Relaxed structures from a DFT study of the aqueous cleavage of the Si-O bond of Si(OH)2F-OSiH3 (a cluster model of SiO2) by HF2⁻ with NH4⁺; 3 further explicit waters, its parts already together

They can include metastable forms and fragments. Learned potentials proposed many of the starting structures.

The reactants' complex (3 F, 16 H, 1 N, 6 O and 2 Si atoms, singlet), relaxed in B3LYP-D4 in a continuum of water:
28
pbc="F F F"
O 1.386 -0.917 2.127
Si 2.126 -0.039 0.99
O 1.223 1.161 0.38
F 3.408 0.581 1.744
O 2.692 -0.925 -0.229
Si 3.089 -1.18 -1.808
F -1.09 -1.609 1.649
F -2.391 0.259 1.88
N -2.836 1.205 -0.719
O -0.784 -2.163 -0.995
O -0.554 2.268 1.97
O -0.406 0.432 -1.815
H 0.452 -1.217 1.971
H 0.563 1.632 0.976
H 4.482 -1.679 -1.862
H 2.976 0.087 -2.568
H 2.17 -2.194 -2.373
H -0.958 3.076 1.616
H -2.794 0.86 0.261
H -3.624 0.768 -1.208
H -1.928 0.957 -1.201
H -2.966 2.223 -0.719
H -0.01 -2.74 -1.089
H -0.887 -2.031 -0.026
H -1.278 1.604 1.996
H -1.767 -0.66 1.774
H 0.203 0.767 -1.123
H -0.498 -0.528 -1.598

The products' complex (3 F, 16 H, 1 N, 6 O and 2 Si atoms, singlet), relaxed in B3LYP-D4 in a continuum of water:
28
pbc="F F F"
O 1.748 0.71 0.113
Si 1.137 2.254 -0.044
O -0.513 2.563 -0.081
F 1.15 2.399 1.662
O 0.537 -0.729 1.956
Si -0.295 0.022 3.175
F 1.124 2.161 -1.739
F 2.187 3.516 -0.133
N -0.495 -2.634 0.168
O 1.888 -0.917 -2.056
O -2.068 1.157 -1.828
O -0.837 -1.206 -2.228
H 1.836 0.17 -0.715
H -1.532 1.686 -1.185
H 0.614 0.712 4.122
H -1.009 -1.064 3.89
H -1.289 0.991 2.65
H -0.914 2.663 0.796
H -1.357 -3.065 0.518
H -0.131 -1.95 0.873
H 0.204 -3.369 0.013
H -1.317 -0.342 -2.1
H 2.235 -1.78 -1.784
H 0.922 -1.064 -2.201
H -0.687 -2.139 -0.736
H -2.936 1.053 -1.408
H -1.246 -1.632 -2.996
H 1.045 -0.168 1.296

An intermediate (3 F, 16 H, 1 N, 6 O and 2 Si atoms, singlet), relaxed in B3LYP-D4 in a continuum of water:
28
pbc="F F F"
O -1.661 0.719 0.149
Si -1.256 -0.723 0.919
O 0.306 -1.042 1.46
F -0.775 -1.39 -0.629
O -2.418 -1.895 1.096
Si -2.941 -3.17 0.198
F -1.658 -0.009 2.408
F 0.424 2.752 -2.19
N 1.131 0.031 -2.159
O 2.558 -0.128 0.273
O 2.278 2.391 1.311
O -0.067 2.921 0.13
H -1.65 0.655 -0.818
H 1.782 -0.562 0.714
H -3.476 -2.728 -1.114
H -4.032 -3.821 0.963
H -1.858 -4.16 -0.026
H 0.432 -0.801 2.39
H 0.848 1.022 -2.292
H 0.321 -0.527 -1.838
H 0.21 2.854 -1.151
H 2.479 1.476 0.994
H 1.847 -0.021 -1.403
H 3.324 -0.693 0.454
H 2.233 2.323 2.277
H 1.501 -0.352 -3.034
H -0.661 2.144 0.292
H 0.78 2.732 0.626
